Relaxed crystal structures

Zr4Ir2In5 (P2/m), relaxed in r2SCAN:
{"group": "P2/m", "cell": {"a": 7.574, "b": 3.312, "c": 9.374, "beta": 94.1}, "sites": [["Zr", "2m", 0.2861, 0, 0.5626], ["Zr", "2m", 0.3151, 0, 0.1451], ["Ir", "2n", 0.42, 0.5, 0.3606], ["In", "1b", 0, 0.5, 0], ["In", "2n", 0.0372, 0.5, 0.3268], ["In", "2n", 0.3386, 0.5, 0.859]]}

ZrIrGe (Pnma), relaxed in r2SCAN:
{"group": "Pnma", "cell": {"a": 6.605, "b": 4.043, "c": 7.538}, "sites": [["Zr", "4c", 0.0197, 0.25, 0.6877], ["Ir", "4c", 0.1503, 0.25, 0.0651], ["Ge", "4c", 0.7703, 0.25, 0.1171]]}

ZrIr2 (Fd-3m), relaxed in r2SCAN:
{"group": "Fd-3m", "origin": 2, "cell": {"a": 7.385}, "sites": [["Zr", "8b", 0.375, 0.375, 0.375], ["Ir", "16c", 0, 0, 0]]}

ZrOs2 (Fd-3m), no spin, relaxed in r2SCAN:
{"group": "Fd-3m", "origin": 2, "cell": {"a": 7.383}, "sites": [["Zr", "8a", 0.125, 0.125, 0.125], ["Os", "16d", 0.5, 0.5, 0.5]]}

ZrIr2 (I41/amd), relaxed in r2SCAN:
{"group": "I4_1/amd", "origin": 2, "cell": {"a": 3.956, "c": 24.831}, "sites": [["Zr", "8e", 0, 0.25, 0.9515], ["Ir", "8e", 0, 0.25, 0.1253], ["Ir", "8e", 0, 0.25, 0.4566]]}

ZrIrSn (P-62c), relaxed in r2SCAN:
{"group": "P-62c", "cell": {"a": 7.343, "c": 7.405}, "sites": [["Zr", "6h", 0.386, 0.4044, 0.25], ["Ir", "4f", "1/3", "2/3", 0.9616], ["Ir", "2b", 0, 0, 0.25], ["Sn", "6g", 0.2702, 0, 0]]}

ZrIrSn (F-43m), relaxed in r2SCAN:
{"group": "F-43m", "cell": {"a": 6.362}, "sites": [["Zr", "4a", 0, 0, 0], ["Sn", "4b", 0.5, 0.5, 0.5], ["Ir", "4c", 0.25, 0.25, 0.25]]}

Zr4Ir4Sb4O (Cmm2), no spin, relaxed in r2SCAN:
{"group": "Cmm2", "cell": {"a": 8.896, "b": 9.31, "c": 6.31}, "sites": [["Zr", "4d", 0.2326, 0, 0], ["Zr", "4e", 0, 0.2459, 0.4832], ["Ir", "2a", 0, 0, 0.7203], ["Ir", "2b", 0, 0.5, 0.7263], ["Ir", "4c", 0.25, 0.25, 0.2341], ["Sb", "4d", 0.2528, 0, 0.486], ["Sb", "4e", 0, 0.2774, 0.9819], ["O", "2a", 0, 0, 0.0532]]}

ZrIrSb (F-43m), no spin, relaxed in r2SCAN:
{"group": "F-43m", "cell": {"a": 6.33}, "sites": [["Zr", "4a", 0, 0, 0], ["Sb", "4b", 0.5, 0.5, 0.5], ["Ir", "4c", 0.25, 0.25, 0.25]]}

Zr4Ir4Sn2Sb2O (Cmm2), no spin, relaxed in r2SCAN:
{"group": "Cmm2", "cell": {"a": 8.917, "b": 9.216, "c": 6.374}, "sites": [["Zr", "4d", 0.2321, 0, 0], ["Zr", "4e", 0, 0.2439, 0.4797], ["Ir", "2a", 0, 0, 0.728], ["Ir", "2b", 0, 0.5, 0.7273], ["Ir", "4c", 0.25, 0.25, 0.2308], ["Sn", "4d", 0.255, 0, 0.4878], ["Sb", "4e", 0, 0.2759, 0.978], ["O", "2a", 0, 0, 0.0687]]}

Zr2Ir3Ga (P63/mmc), relaxed in r2SCAN:
{"group": "P6_3/mmc", "cell": {"a": 5.397, "c": 7.898}, "sites": [["Zr", "4f", "1/3", "2/3", 0.0584], ["Ga", "2a", 0, 0, 0], ["Ir", "6h", 0.8301, 0.6602, 0.25]]}

ZrIr2 (I-42d), no spin, relaxed in r2SCAN:
{"group": "I-42d", "cell": {"a": 5.214, "c": 7.38}, "sites": [["Zr", "4b", 0, 0, 0.5], ["Ir", "8d", 0.0518, 0.25, 0.125]]}

Zr2Os3Ir (P63/mmc), relaxed in r2SCAN:
{"group": "P6_3/mmc", "cell": {"a": 5.173, "c": 8.672}, "sites": [["Zr", "4f", "1/3", "2/3", 0.0718], ["Ir", "2a", 0, 0, 0], ["Os", "6h", 0.8279, 0.6558, 0.25]]}

Zr2Ru3Ir (P63/mmc), relaxed in r2SCAN:
{"group": "P6_3/mmc", "cell": {"a": 5.144, "c": 8.605}, "sites": [["Zr", "4f", "1/3", "2/3", 0.0707], ["Ir", "2a", 0, 0, 0], ["Ru", "6h", 0.8282, 0.6564, 0.25]]}

Zr2Os3Ir (Cmcm), relaxed in r2SCAN:
{"group": "Cmcm", "cell": {"a": 5.154, "b": 9.165, "c": 8.497}, "sites": [["Zr", "8f", 0, 0.333, 0.0663], ["Os", "4a", 0, 0, 0], ["Ir", "4c", 0, 0.8276, 0.25], ["Os", "8g", 0.2404, 0.5822, 0.25]]}

Zr2Os3Ir (R-3m), relaxed in r2SCAN:
{"group": "R-3m", "cell": {"a": 5.163, "c": 13.086}, "sites": [["Zr", "6c", 0, 0, 0.3774], ["Ir", "3a", 0, 0, 0], ["Os", "9d", 0.5, 0, 0.5]]}
